Relaxed structures from a DFT study of cleavage through a sheet of V on Co sites in the (0001) plane of Co (P63/mmc); 4.78 V per nm² or 1 per 4 primitive cells of the plane, neutral cell, cut between atomic planes 1.98 Å apart

They can include metastable forms, forms that only their symmetry keeps from distorting, and reference structures, such as a clean host or a free molecule. Many lattices were held, and may come from another functional. Learned potentials proposed many of the starting structures, and made any amorphous part.

A slab (31 Co and 1 V atoms, net moment 46.8 μB), relaxed in PBEsol with the first 8 atoms held:
32
Lattice="4.9146 0 0 2.4573 4.2562 0 0 0 26.4" pbc="T T F"
Co 1.228 0.709 12.203
Co 3.686 0.709 12.203
Co 2.457 2.837 12.203
Co 4.914 2.837 12.203
Co 2.457 1.419 14.188
Co 4.914 1.419 14.188
Co 3.686 3.547 14.188
Co 6.143 3.547 14.188
Co 2.457 1.419 6.297
Co 4.914 1.419 6.297
Co 3.686 3.547 6.297
Co 6.143 3.547 6.297
Co 1.228 0.709 8.225
Co 3.686 0.709 8.224
Co 2.457 2.838 8.225
Co 4.914 2.838 8.225
Co 2.457 1.419 10.235
Co 4.914 1.419 10.235
Co 3.686 3.547 10.233
Co 6.143 3.547 10.235
Co 1.228 0.707 16.154
Co 3.686 0.709 16.162
Co 2.459 2.839 16.154
Co 4.912 2.839 16.154
Co 2.454 1.42 18.153
Co 4.917 1.42 18.153
Co 3.686 3.547 18.177
Co 6.143 3.543 18.153
Co 1.228 0.706 20.085
V 3.686 0.709 20.122
Co 2.46 2.839 20.085
Co 4.911 2.839 20.085

A periodic cell of the crystal with a sheet of the guest (Co31V, net moment 45.6 μB), relaxed in PBEsol with its height free:
{"group": "P-6m2", "cell": {"a": 4.915, "c": 15.908}, "sites": [["Co", "1c", "1/3", "2/3", 0], ["Co", "2h", "1/3", "2/3", 0.2505], ["Co", "2i", "2/3", "1/3", 0.125], ["Co", "2i", "2/3", "1/3", 0.3761], ["Co", "3j", 0.3329, 0.1665, 0], ["Co", "3k", 0.3338, 0.1669, 0.5], ["Co", "6n", 0.1656, 0.3312, 0.3741], ["Co", "6n", 0.1666, 0.3332, 0.1249], ["Co", "6n", 0.334, 0.167, 0.2495], ["V", "1d", "1/3", "2/3", 0.5]]}
